Relaxed structures from a DFT study of the reaction Si-O + HF → Si-F + H-O of one molecule with one Si-O bond in porous organosilicate glass (SiCOH) with two methyl groups to three Si (modelled as Si27C18O45H54)

They can include metastable forms, forms that only their symmetry keeps from distorting, and reference structures, such as a clean host or a free molecule. Many lattices were held, and may come from another functional. Learned potentials proposed many of the starting structures, and made any amorphous part.

A cell of the film after the reaction (18 C, 1 F, 55 H, 45 O and 27 Si atoms), relaxed in r2SCAN+rVV10:
146
Lattice="12.8993 0.5674 -0.1927 0.5635 13.8189 0.6323 -0.2116 0.6282 13.1266" pbc="T T T"
C 3.845 1.107 0.094
H 4.815 1.615 0.108
H 3.067 1.875 0.089
O 0.914 2.777 0.209
Si 7.687 0.57 0.45
H 8.514 2.857 0.364
O 10.359 6.729 0.641
H 3.758 0.538 1.022
C 7.818 2.312 1.012
H 6.855 2.833 0.997
O 9.695 13.641 1.183
O 2.094 5.906 1.293
O 7.43 10.997 1.27
O 11.075 11.448 1.609
H 4.502 11.842 1.587
O 0.864 0.608 1.681
Si 0.605 2.196 1.677
O 11.966 3.107 1.873
H 8.216 2.365 2.031
O 7.177 13.546 1.978
O 12.575 6.653 2.09
Si 0.681 12.994 2.138
Si 10.948 6.619 2.154
Si 10.676 12.899 2.228
H 1.306 8.718 2.278
Si 6.818 12.002 2.389
O 12.03 13.754 2.423
Si 1.249 6.321 2.623
C 5.008 11.757 2.554
H 2.414 11.341 2.712
O 1.593 2.885 2.759
O 10.511 5.16 2.753
H 10.636 8.947 2.843
H 4.809 10.758 2.956
C 1.576 8.056 3.107
H 0.781 10.786 3.087
C 1.45 11.652 3.118
Si 11.319 3.831 3.179
H 9.19 7.984 3.187
C 10.284 7.973 3.199
H 4.568 12.485 3.243
H 6.114 1.719 3.334
H 2.631 8.214 3.347
O 9.951 12.727 3.655
O 1.684 5.302 3.827
O 7.535 11.667 3.808
O 10.334 2.797 3.904
H 0.984 8.347 3.981
Si 1.272 3.764 4.095
O 12.56 4.229 4.163
H 10.61 7.846 4.237
H 1.588 11.934 4.163
H 0.37 0.555 4.389
C 5.83 1.711 4.39
H 4.952 1.064 4.499
H 5.526 2.723 4.675
Si 8.788 12.219 4.688
H 2.673 14.098 4.84
C 1.302 0.391 4.938
H 9.737 10.018 5.171
H 11.477 13.796 5.207
Si 10.06 2.15 5.379
O 2.039 3.152 5.367
Si 7.182 1.088 5.469
O 8.443 2.117 5.539
O 8.292 13.469 5.585
C 9.441 10.886 5.766
Si 1.694 1.731 6.141
H 1.768 13.266 6.116
C 11.368 14.29 6.175
H 10.315 11.228 6.328
O 10.695 3.15 6.487
H 12.554 5.603 6.53
H 8.681 10.564 6.485
H 12.351 14.355 6.647
H 10.738 13.66 6.809
O 6.617 0.915 6.986
O 2.986 1.21 6.952
O 0.389 1.977 7.077
H 3.711 1.764 7.274
Si 12.011 3.394 7.421
C 12.386 5.189 7.528
H 7.845 3.629 8.034
H 11.56 5.74 7.99
H 0.386 4.787 8.322
Si 6.491 1.618 8.434
H 12.156 12.328 8.409
O 5.033 2.388 8.489
H 8.825 2.347 8.744
C 7.839 2.822 8.774
F 2.803 3.614 8.803
O 11.605 2.763 8.871
H 10.521 12.133 9.078
C 11.504 12.582 9.25
H 11.388 13.672 9.261
Si 3.979 2.915 9.621
H 7.711 3.263 9.769
H 5.118 5.009 10.218
O 7.038 14.252 10.176
H 9.555 5.976 10.295
O 3.349 1.66 10.411
Si 12.043 2.804 10.424
O -0.038 3.64 10.848
C 4.744 4.135 10.759
O 12.537 10.403 10.806
Si 12.23 12.012 10.828
O 0.164 1.022 10.935
H 8.542 7.196 11.084
H 3.749 7.378 11.243
H 10.06 1.701 11.348
H 9.834 3.456 11.277
H 5.582 3.687 11.306
C 9.223 6.36 11.265
H 7.112 9.422 11.328
O 0.734 12.212 11.323
C 10.556 2.666 11.504
H 4.003 4.475 11.489
O 11.408 8.148 11.56
Si 6.925 13.79 11.708
H 8.658 5.571 11.772
O 7.699 12.391 11.905
O 7.015 1.138 12.011
O 1.377 5.573 11.995
Si 12.436 9.315 12.001
O 11.186 12.281 12.07
O 5.38 13.575 12.149
Si 0.219 4.463 12.209
H 5.714 9.999 12.243
Si 1.189 13.459 12.243
Si 10.647 6.903 12.29
C 3.662 7.267 12.328
C 6.77 9.721 12.323
Si 4.056 14.509 12.345
O 2.797 13.486 12.403
O 11.738 5.713 12.5
O 0.985 8.143 12.534
H 10.809 2.734 12.569
H 4.371 6.502 12.656
Si 1.946 6.861 12.827
H 3.956 8.215 12.788
Si 7.755 11.137 12.946
H 6.853 8.857 12.989
O 9.313 10.7 13.093
O 11.861 10.082 13.329
Si 10.79 11.31 13.313
O 0.49 13.25 13.686

A cell of the film after the gas was taken out (18 C, 54 H, 45 O and 27 Si atoms), relaxed in r2SCAN+rVV10:
144
Lattice="12.8993 0.5674 -0.1927 0.5635 13.8189 0.6323 -0.2116 0.6282 13.1266" pbc="T T T"
H 8.186 2.683 0.063
O 0.837 2.882 0.469
H 3.868 0.413 0.634
O 10.16 6.653 0.591
C 7.628 2.071 0.779
O 1.097 12.28 0.824
H 6.622 2.486 0.884
Si 8.174 14.138 0.863
O 7.02 10.66 1.042
O 9.643 13.464 1.077
O 1.95 6.062 1.26
O 0.81 0.593 1.748
H 8.134 2.158 1.746
O 11.01 11.305 1.689
O 7.088 13.252 1.694
Si 0.513 2.168 1.874
H 4.324 11.784 1.87
O 12.396 6.638 1.998
O 11.862 3.022 2.085
Si 10.77 6.591 2.099
Si 6.744 11.743 2.22
Si 10.655 12.825 2.159
O 12.016 13.681 2.209
H 0.955 8.809 2.306
Si 0.732 12.919 2.274
Si 1.045 6.393 2.571
O 10.37 5.138 2.742
C 4.986 11.658 2.734
H 10.47 8.922 2.811
O 1.461 2.794 3.037
C 10.097 7.947 3.137
H 9.004 7.976 3.092
C 1.252 8.132 3.113
H 4.765 10.687 3.189
Si 11.184 3.867 3.303
H 2.291 8.346 3.382
H 2.408 11.55 3.432
O 7.749 11.387 3.454
H 4.756 12.438 3.467
H 0.78 10.895 3.624
C 1.363 11.82 3.6
O 9.983 12.809 3.627
H 7.265 2.815 3.723
O 1.511 5.367 3.751
H 0.626 8.347 3.985
H 5.653 2.188 4.111
O 10.171 2.922 4.122
Si 1.121 3.872 4.215
H 10.388 7.802 4.183
O 12.406 4.35 4.279
C 6.635 2.434 4.53
Si 8.705 12.22 4.473
H 12.59 1.137 4.631
H 1.283 12.295 4.582
H 11.885 13.77 4.887
O 7.833 13.471 5.039
H 2.383 0.512 5.096
Si 7.393 0.971 5.35
H 6.494 3.247 5.251
Si 10.387 1.902 5.389
H 9.881 10.293 5.425
O 1.927 3.512 5.551
C 12.247 14.472 5.642
O 8.968 1.193 5.679
C 9.325 11.146 5.825
H 3.896 1.037 5.857
C 2.834 0.84 6.039
H 8.502 10.764 6.435
H 9.995 11.714 6.48
H 12.532 13.914 6.54
Si 1.993 2.339 6.691
O 10.771 2.786 6.692
O 6.654 0.672 6.766
H 12.228 5.489 6.823
O 0.472 1.976 7.127
H 3.332 13.835 7.389
Si 12.042 3.186 7.619
C 12.164 5.012 7.805
H 7.999 3.307 7.915
O 2.761 2.976 7.968
Si 6.594 1.308 8.26
H 11.285 5.413 8.32
O 5.189 2.1 8.415
H 11.895 12.372 8.49
H 8.956 1.974 8.561
C 7.981 2.466 8.615
H 0.149 4.721 8.581
O 11.811 2.447 9.053
Si 3.822 2.597 9.134
H 10.272 12.342 9.21
C 11.301 12.686 9.354
H 11.299 13.781 9.381
H 4.467 4.92 9.55
H 7.857 2.869 9.627
O 7.187 13.872 9.929
O 3.214 1.367 10.013
C 4.133 4.084 10.172
H 9.505 5.824 10.252
Si 12.036 2.631 10.643
H 3.224 4.394 10.696
O 12.255 10.38 10.769
H 4.911 3.893 10.92
H 8.448 7.061 10.947
Si 12.011 11.997 10.897
O -0.048 3.467 11.055
H 7.375 9.114 11.148
H 9.77 3.406 11.187
C 9.125 6.239 11.191
H 3.601 7.32 11.159
O 0.08 0.883 11.407
H 9.917 1.65 11.37
C 10.428 2.605 11.536
O 11.287 8.045 11.54
O 0.538 12.12 11.454
Si 6.938 13.504 11.472
H 8.54 5.463 11.696
O 7.615 12.073 11.767
O 5.361 13.408 11.812
Si 12.277 9.259 11.94
H 5.823 9.495 11.902
O 1.209 5.554 12.044
Si 4.015 14.304 11.993
C 6.888 9.341 12.101
C 3.538 7.182 12.242
O 10.993 12.219 12.168
O 2.805 13.231 12.157
Si 10.502 6.81 12.262
Si 0.113 4.411 12.355
O 0.875 8.159 12.37
Si 1.211 13.241 12.397
O 7.608 14.665 12.402
O 11.575 5.615 12.528
H 4.181 6.341 12.516
H 10.567 2.722 12.618
H 4.432 2.259 12.744
H 3.93 8.082 12.724
C 3.562 1.598 12.824
Si 1.811 6.887 12.774
H 6.998 8.476 12.761
Si 7.626 10.847 12.838
H 2.669 2.228 12.889
O 9.18 10.572 13.231
O 11.738 9.973 13.312
Si 10.658 11.19 13.384

A cell of the film with the gas or its products, at a minimum along the reaction's path (18 C, 1 F, 55 H, 45 O and 27 Si atoms), relaxed in r2SCAN+rVV10:
146
Lattice="13.1147 -0.3886 -0.0922 -0.3884 13.3201 0.3641 -0.1153 0.3827 12.5071" pbc="T T T"
O 3.099 1.037 0.112
C 11.554 3.326 0.097
C 10.745 10.096 0.411
H 11.739 9.659 0.548
Si 10.8 11.932 0.45
Si 2.063 11.075 0.65
H 5.533 12.56 0.585
O 0.849 5.136 0.696
O 8.267 1.021 1.136
H 11.497 2.963 1.129
Si 2.304 5.703 1.146
Si 7.921 12.781 1.058
H 8.388 4.092 1.246
H 10.092 9.717 1.206
H 6.67 3.654 1.275
O 1.699 9.635 1.258
Si 3.151 0.382 1.582
H 3.448 3.601 1.67
O 2.504 12.101 1.827
C 7.591 3.671 1.867
O 2.028 7.092 1.925
O 11.336 12.494 1.88
O 4.616 0.612 2.21
C 3.195 4.511 2.225
Si 8.034 1.98 2.43
H 4.482 8.922 2.354
O 8.025 11.836 2.38
O 2.043 1.095 2.513
Si 2.074 8.605 2.461
H 4.127 4.94 2.609
H 7.434 4.339 2.719
H 6.72 9.142 2.965
H 2.569 4.215 3.073
C 3.734 8.998 3.151
O 12.587 10.603 3.204
O 9.388 1.98 3.321
O 6.841 1.36 3.361
Si 11.764 11.995 3.358
Si 5.61 0.324 3.455
O 0.891 8.758 3.569
H 3.781 10.015 3.555
O 13.062 -0.211 3.719
O 5.758 12.115 3.715
Si 7.239 11.422 3.751
Si 1.244 1.128 3.915
H 11.364 6.346 3.933
H 4.018 8.299 3.944
C 7.149 9.592 3.864
H 8.164 9.198 3.987
O 0.742 2.624 4.271
Si 0.201 9.995 4.345
O 10.478 11.732 4.282
H 9.908 6.998 4.713
H 6.555 9.273 4.725
O 11.348 2.806 4.829
O 4.844 0.555 4.852
Si 9.927 2.026 4.856
C 10.873 6.515 4.897
O 8.016 12.025 5.045
O 2.208 0.632 5.106
H 2.838 6.177 5.089
O 1.336 10.849 5.123
H 10.692 5.535 5.348
O 12.235 9.001 5.286
O 10.188 0.519 5.403
Si 12.873 2.776 5.378
Si 9.559 12.252 5.527
H 8.567 3.929 5.621
O 0.163 4.703 5.771
Si 3.6 0.28 5.858
H 7.761 2.384 5.946
C 8.729 2.897 5.95
Si 11.927 7.559 5.98
H 3.108 4.768 6.117
C 2.735 5.799 6.112
H 2.43 8.463 6.239
O 0.256 7.246 6.389
Si 0.969 5.804 6.635
H 3.95 9.286 6.624
Si 2.051 10.838 6.586
O 3.166 12.02 6.605
H 12.832 0.69 6.712
H 3.374 6.392 6.77
C 2.887 9.221 6.879
H 9.825 10.242 6.896
C -0.077 2.137 6.994
H 9.093 2.926 6.982
C 9.95 11.318 7.054
H 3.758 2.356 7.178
H 10.996 11.486 7.338
C 3.802 1.282 7.383
H 0.932 2.213 7.413
O 11.175 7.867 7.386
H 12.338 2.092 7.672
O 0.877 11.157 7.673
H 4.766 1.071 7.856
H 2.795 8.876 7.913
H 9.32 11.626 7.895
H 3.01 1.04 8.101
O 0.857 5.447 8.224
H 4.722 10.241 8.809
H 4.704 7.263 9.028
Si 11.529 8.012 8.968
O 12.517 9.277 9.196
Si 0.494 10.836 9.209
O 12.304 6.665 9.445
H 4.533 11.884 9.42
H 4.372 5.588 9.489
H 2.481 3.567 9.572
H 9.256 7.426 9.617
Si 0.501 6.129 9.652
H 9.51 9.177 9.737
C 4.655 10.839 9.722
C 4.556 6.592 9.881
C 9.971 8.2 9.915
O -0.125 12.171 9.886
H 3.88 2.547 9.973
O 1.836 10.397 9.983
O 1.75 7.042 10.135
H 5.611 10.755 10.247
F 8.52 11.852 10.344
C 3.065 3.141 10.395
H 5.491 6.571 10.45
O 1.217 0.985 10.687
O 0.202 4.93 10.683
Si 3.249 10.303 10.774
Si 3.165 7.199 10.926
H 3.508 3.964 10.966
H 10.152 8.094 10.989
H 8.752 12.316 11.144
O 3.411 8.767 11.276
Si -0.048 12.97 11.286
Si 2.018 2.138 11.517
H 6.315 13.307 11.61
O 11.583 12.93 11.742
H 10.985 2.953 11.956
H 10.226 10.146 11.958
O 3.152 11.279 12.084
Si 0.068 4.407 12.223
O 0.938 3.035 12.324
O 3.093 6.368 12.321
H 6.348 11.674 12.285
O 0.634 12.037 12.421
H 10.847 4.627 12.532
C 6.342 12.737 12.544
O 9.167 12.902 12.673

A cell of the film with the gas or its products, at a minimum along the reaction's path (18 C, 1 F, 55 H, 45 O and 27 Si atoms), relaxed in r2SCAN+rVV10:
146
Lattice="13.1147 -0.3886 -0.0922 -0.3884 13.3201 0.3641 -0.1153 0.3827 12.5071" pbc="T T T"
O 3.056 0.987 0.187
H 11.452 9.739 0.342
C 10.52 10.313 0.308
O 9.493 12.996 0.335
Si 10.848 12.119 0.417
O 0.747 4.991 0.616
Si 8.45 -0.107 0.714
Si 1.971 11.018 0.699
H 11.316 2.794 0.827
Si 2.166 5.596 1.122
H 9.892 9.994 1.147
H 6.103 3.272 1.324
O 1.592 9.573 1.283
H 7.598 4.221 1.403
O 8.513 1.297 1.527
Si 3.067 0.323 1.653
H 3.331 3.53 1.738
O 11.679 12.487 1.768
O 1.815 6.996 1.851
O 2.372 12.051 1.882
C 6.911 3.601 1.986
H 4.438 8.586 2.097
O 7.862 11.987 2.132
O 4.532 0.528 2.289
C 3.023 4.44 2.263
H 6.691 9.202 2.326
Si 2.026 8.485 2.414
O 1.97 1.052 2.585
Si 7.791 2.157 2.704
H 3.919 4.898 2.695
H 6.473 4.223 2.772
C 3.765 8.759 2.944
H 2.354 4.14 3.077
O 12.708 10.512 3.159
H 8.191 9.141 3.265
C 7.158 9.506 3.266
H 3.928 9.783 3.298
Si 11.878 11.901 3.262
Si 5.526 0.14 3.508
O 6.757 1.176 3.505
Si 7.179 11.332 3.457
O 0.979 8.669 3.644
O 5.674 11.947 3.638
H 4.054 8.072 3.746
O 8.905 2.652 3.768
Si 1.179 1.068 3.994
O 10.457 11.597 3.956
H 11.189 6.241 4.116
H 6.628 9.017 4.087
O 12.672 12.961 4.183
O 0.602 2.542 4.312
Si 0.255 9.922 4.357
O 10.03 0.474 4.78
O 8.008 11.74 4.797
O 4.764 0.249 4.917
O 11.238 2.803 4.91
H 2.717 6.223 4.906
H 9.813 7.032 4.91
Si 9.798 2.064 4.997
C 10.759 6.511 5.085
O 2.167 0.642 5.191
O 12.224 8.959 5.243
O 1.357 10.784 5.177
Si 9.529 12.182 5.167
Si 12.773 2.754 5.423
H 10.547 5.578 5.616
O 0.105 4.682 5.754
H 3.041 4.75 5.822
C 2.689 5.784 5.909
Si 3.526 0.215 5.962
Si 11.914 7.572 6.039
H 2.507 8.389 6.316
O 0.234 7.225 6.403
H 3.39 6.328 6.548
H 3.995 9.323 6.543
H 7.992 1.892 6.635
C 8.974 2.379 6.611
Si 0.968 5.781 6.566
Si 1.991 10.731 6.674
H 12.7 0.707 6.804
H 8.82 3.45 6.774
H 9.936 10.413 6.82
C 10.048 11.502 6.793
C 2.969 9.187 6.901
O 2.956 12.018 6.878
C 12.959 1.76 6.965
H 11.104 11.724 6.981
H 3.897 2.379 7.084
C 3.855 1.327 7.385
H 9.566 1.99 7.447
H 0.877 2.181 7.421
O 11.259 7.994 7.467
H 9.462 11.935 7.611
O 0.723 10.821 7.698
H 12.315 2.139 7.766
H 4.809 1.075 7.86
H 2.999 8.86 7.944
H 3.065 1.217 8.136
O 0.984 5.413 8.155
H 4.838 10.168 8.999
H 4.707 7.236 9.104
Si 11.561 7.916 9.061
Si 0.477 10.694 9.285
O 12.321 6.517 9.372
O 12.527 9.145 9.508
F 10.802 1.37 9.645
H 2.603 3.499 9.615
H 4.417 5.559 9.582
Si 0.557 6.035 9.588
H 4.676 11.802 9.648
H 9.341 7.145 9.736
H 9.439 8.914 9.755
C 4.732 10.744 9.922
O -0.114 12.098 9.852
C 4.563 6.573 9.965
C 9.982 7.994 9.993
O 1.894 10.385 9.986
H 3.996 2.523 10.131
O 1.745 6.996 10.13
H 11.214 0.763 10.254
C 3.133 3.096 10.483
H 5.636 10.594 10.521
O 1.351 0.874 10.633
O 0.287 4.798 10.575
H 5.487 6.585 10.552
Si 3.243 10.245 10.873
Si 3.13 7.14 10.974
H 3.506 3.935 11.081
H 10.161 7.973 11.072
H 7.155 1.102 11.245
Si 0.005 12.921 11.232
O 3.342 8.703 11.377
Si 2.038 2.061 11.526
H 10.905 2.951 11.598
O 11.629 13.013 11.623
H 6.538 12.677 11.793
H 9.88 10.45 11.887
C 6.983 0.304 11.974
Si 0.01 4.277 12.097
O 0.851 2.89 12.25
O 3.098 11.226 12.173
C 11.347 3.62 12.343
H 10.804 4.571 12.315
O 3.019 6.268 12.341
H 6.009 0.476 12.447
O 0.565 11.97 12.412

A cell of the film with the gas or its products, at a minimum along the reaction's path (18 C, 1 F, 55 H, 45 O and 27 Si atoms), relaxed in r2SCAN+rVV10:
146
Lattice="13.1147 -0.3886 -0.0922 -0.3884 13.3201 0.3641 -0.1153 0.3827 12.5071" pbc="T T T"
H 11.055 3.007 0.098
C 11.595 9.203 0.316
Si 10.894 10.9 0.339
Si 8.554 0.536 0.432
C 11.621 3.75 0.669
H 11.04 4.677 0.71
H 10.861 8.474 0.674
Si 2.129 11.215 0.726
O 0.988 5.506 0.943
H 12.471 9.153 0.967
O 8.09 1.95 1.111
Si 2.541 5.862 1.27
Si 3.142 0.65 1.38
H 7.019 9.968 1.39
O 1.811 9.835 1.479
H 11.722 3.368 1.692
O 11.071 11.638 1.761
O 2.655 12.344 1.758
O 4.632 1.037 1.865
H 3.541 3.7 1.851
H 6.528 4.419 1.92
O 2.58 7.335 1.932
O 8.309 12.776 2.016
H 8.221 4.879 2.166
O 2.037 1.295 2.369
C 3.304 4.621 2.391
H 4.709 9.534 2.406
H 8.476 9.737 2.362
C 7.436 10.079 2.395
Si 7.874 2.501 2.623
C 7.401 4.275 2.565
Si 2.405 8.791 2.583
H 4.23 5.001 2.832
Si 7.407 11.823 2.972
O 5.885 12.422 3.007
Si 5.582 0.503 3.071
H 6.889 9.427 3.08
H 2.615 4.357 3.201
C 4.009 9.397 3.236
Si 11.745 11.613 3.227
O 12.692 10.302 3.274
O 6.701 1.626 3.369
O 9.237 2.287 3.484
O 12.617 12.946 3.465
H 7.154 4.651 3.563
Si 1.115 0.958 3.654
O 1.273 8.69 3.742
H 3.913 10.359 3.748
H 4.453 8.68 3.934
O 0.541 2.322 4.301
O 4.676 0.277 4.382
Si 0.117 9.59 4.414
O 10.608 11.489 4.353
H 10.751 5.407 4.513
O 7.996 11.898 4.489
O 2.029 0.203 4.751
O 12.016 8.238 4.762
Si 9.815 1.946 4.961
O 10.061 0.352 5.14
O 11.268 2.66 5.091
H 9.564 6.457 5.317
Si 9.407 12.093 5.271
C 10.514 5.928 5.445
Si 12.797 2.353 5.543
H 2.992 5.621 5.658
O 0.717 10.374 5.689
Si 3.095 13.196 5.761
Si 11.844 7.103 5.914
O 3.116 11.578 5.981
H 7.693 2.023 6.172
H 8.46 3.617 6.16
O 0.286 4.121 6.22
H 10.382 5.167 6.221
O 0.177 6.76 6.192
H 2.662 8.305 6.159
C 8.653 2.545 6.261
H 12.602 0.053 6.43
Si 2.006 10.59 6.645
C 2.701 5.468 6.703
H 9.274 10.115 6.693
C 12.888 1.032 6.829
H 3.588 1.865 6.822
Si 0.87 5.464 6.894
C 9.382 11.19 6.87
C 3.716 0.788 6.978
H 3.096 4.497 7.022
C 2.78 8.963 7.025
H 3.848 9.057 7.236
H 0.787 1.328 7.323
H 9.046 2.364 7.266
H 3.179 6.239 7.312
O 11.455 7.866 7.292
H 4.721 0.627 7.38
H 10.316 11.343 7.421
H 8.553 11.521 7.503
H 2.987 0.457 7.724
H 12.22 1.261 7.666
H 2.299 8.472 7.879
O 1.418 11.38 7.944
O 0.462 5.487 8.474
Si 11.641 8.306 8.836
O 12.411 9.743 8.898
H 4.697 10.072 8.934
H 4.84 7.222 9.07
H 9.408 9.25 9.135
H 4.072 11.717 9.127
H 1.598 3.381 9.304
Si 0.612 11.007 9.288
H 9.421 7.506 9.436
H 2.976 2.274 9.485
O 12.569 7.224 9.606
C 9.974 8.437 9.599
H 4.711 5.578 9.707
C 4.412 10.828 9.668
Si 0.454 6.357 9.84
C 2.371 3.03 9.995
C 4.769 6.633 9.991
O 0.178 12.405 9.977
O 1.949 6.909 10.133
H 3.021 3.877 10.239
H 5.311 11.106 10.23
O 1.616 10.183 10.252
H 5.694 6.781 10.556
H 10.008 8.621 10.675
H 7.002 1.092 10.948
Si 3.135 10.234 10.851
O -0.077 5.411 11.023
Si 3.313 7.152 10.99
O 0.49 1.221 11.131
O 3.449 8.732 11.374
Si -0.187 12.967 11.445
Si 1.619 2.339 11.519
H 7.116 12.737 11.611
C 7.172 0.343 11.728
O 11.362 12.29 11.691
H 10.404 0.546 11.808
H 11.798 9.283 11.821
O 3.127 11.299 12.093
O 9.878 1.227 12.248
O 2.781 1.598 12.398
O 0.922 3.457 12.447
O 3.253 6.295 12.366
Si 0.04 4.824 12.541
F 9.217 11.228 12.503
O 0.649 12.156 12.569
H 5.825 13.467 12.585

A cell of the film after the reaction (18 C, 1 F, 55 H, 45 O and 27 Si atoms), relaxed in r2SCAN+rVV10:
146
Lattice="13.1147 -0.3886 -0.0922 -0.3884 13.3201 0.3641 -0.1153 0.3827 12.5071" pbc="T T T"
O 10.052 0.78 0.108
Si 10.86 10.918 0.238
H 11.053 4.851 0.385
C 11.385 9.171 0.41
C 11.568 3.889 0.469
H 10.749 0.304 0.581
Si 8.521 0.561 0.618
H 12.45 9.104 0.646
Si 2.2 11.143 0.632
O 1.014 5.487 0.745
Si 2.587 5.795 1.03
O 7.949 1.961 1.246
H 10.83 8.666 1.208
O 1.89 9.718 1.296
Si 3.065 0.556 1.445
H 3.632 3.607 1.425
H 11.595 3.612 1.529
H 6.787 10.025 1.572
O 11.137 11.808 1.582
O 2.696 7.221 1.782
O 2.578 12.249 1.754
H 6.498 4.501 1.938
O 4.54 0.949 1.966
C 3.361 4.469 2.042
O 8.149 12.779 2.191
H 8.178 4.907 2.321
O 1.952 1.172 2.441
Si 2.325 8.64 2.435
H 8.309 9.764 2.432
H 4.268 4.825 2.539
C 7.273 10.1 2.55
Si 7.734 2.547 2.744
C 7.308 4.331 2.653
H 4.578 9.496 2.659
H 2.664 4.118 2.811
O 12.57 10.214 3.042
Si 11.685 11.564 3.095
Si 5.455 0.538 3.243
H 6.774 9.418 3.244
Si 7.279 11.826 3.176
O 0.989 8.435 3.342
O 5.769 12.432 3.303
C 3.775 9.275 3.369
O 6.547 1.697 3.491
O 9.093 2.329 3.605
H 6.995 4.718 3.627
O 12.552 12.835 3.551
Si 1.008 0.905 3.723
H 3.561 10.202 3.909
H 4.159 8.536 4.08
Si 0.048 9.478 4.133
O 10.46 11.354 4.114
O 0.378 2.291 4.259
O 4.525 0.416 4.551
O 11.941 8.268 4.704
O 7.949 11.884 4.665
O 1.89 0.251 4.905
O 10.238 0.311 4.926
Si 9.796 1.875 4.992
O 11.167 2.734 5.134
H 10.582 5.463 5.167
O 0.933 10.253 5.227
Si 9.474 12.056 5.207
H 2.881 5.843 5.254
Si 12.73 2.481 5.498
O 0.237 4.322 5.932
H 9.53 6.717 5.861
Si 2.96 13.244 5.91
C 10.475 6.179 5.989
Si 11.897 7.341 6.039
O 3.037 11.625 6.066
O 0.208 6.943 6.231
H 3.073 8.419 6.208
H 7.733 1.626 6.293
C 2.722 5.564 6.302
C 8.673 2.175 6.422
H 3.131 4.557 6.442
H 8.429 3.238 6.512
Si 1.899 10.536 6.483
H 12.562 0.331 6.706
Si 0.926 5.561 6.701
H 9.486 10.173 6.773
C 9.683 11.247 6.843
C 12.913 1.342 6.937
H 10.417 5.602 6.919
H 3.293 6.248 6.933
H 3.453 1.838 7.084
C 2.751 9.015 7.066
C 3.546 0.751 7.176
H 10.713 11.367 7.199
H 0.842 1.647 7.345
O 11.799 8.377 7.293
H 9.132 1.854 7.362
H 4.533 0.535 7.6
O 0.933 11.206 7.615
H 9.01 11.674 7.593
H 2.103 8.389 7.687
H 3.635 9.282 7.65
H 12.339 1.713 7.793
H 2.785 0.402 7.882
O 0.682 5.411 8.31
H 4.646 7.335 8.759
H 9.354 8.157 8.817
Si 11.782 8.345 8.917
H 5.254 10.194 9.066
Si 0.772 11.017 9.203
H 4.453 5.672 9.331
H 1.679 3.344 9.355
O 12.33 6.894 9.398
C 10.062 8.6 9.526
H 3.042 2.231 9.609
H 9.822 9.664 9.614
O -0.322 9.884 9.561
Si 0.447 6.255 9.675
C 4.591 6.709 9.655
H 5.092 11.845 9.689
O 2.215 10.619 9.795
O 0.284 12.434 9.816
O 1.783 7.1 10.031
C 5.072 10.787 9.968
C 2.402 2.978 10.089
H 5.554 6.772 10.171
H 3.037 3.818 10.394
H 9.889 8.127 10.496
H 5.904 10.611 10.658
O 0.055 5.214 10.83
Si 3.23 7.244 10.773
Si 3.478 10.36 10.778
H 7.286 1.239 10.97
O 0.483 1.123 11.131
O 3.438 8.797 11.219
Si -0.135 12.865 11.318
O 11.435 12.077 11.497
Si 1.577 2.255 11.56
H 7.265 12.851 11.635
C 7.304 0.456 11.736
H 11.093 9.018 11.982
H 6.275 0.31 12.085
O 3.242 6.31 12.101
O 3.301 11.326 12.084
Si 0.037 4.779 12.403
O 0.749 12.019 12.377
O 2.725 1.54 12.477
O 0.812 3.347 12.475
H 10.867 3.51 12.452
F 9.173 11.339 12.459
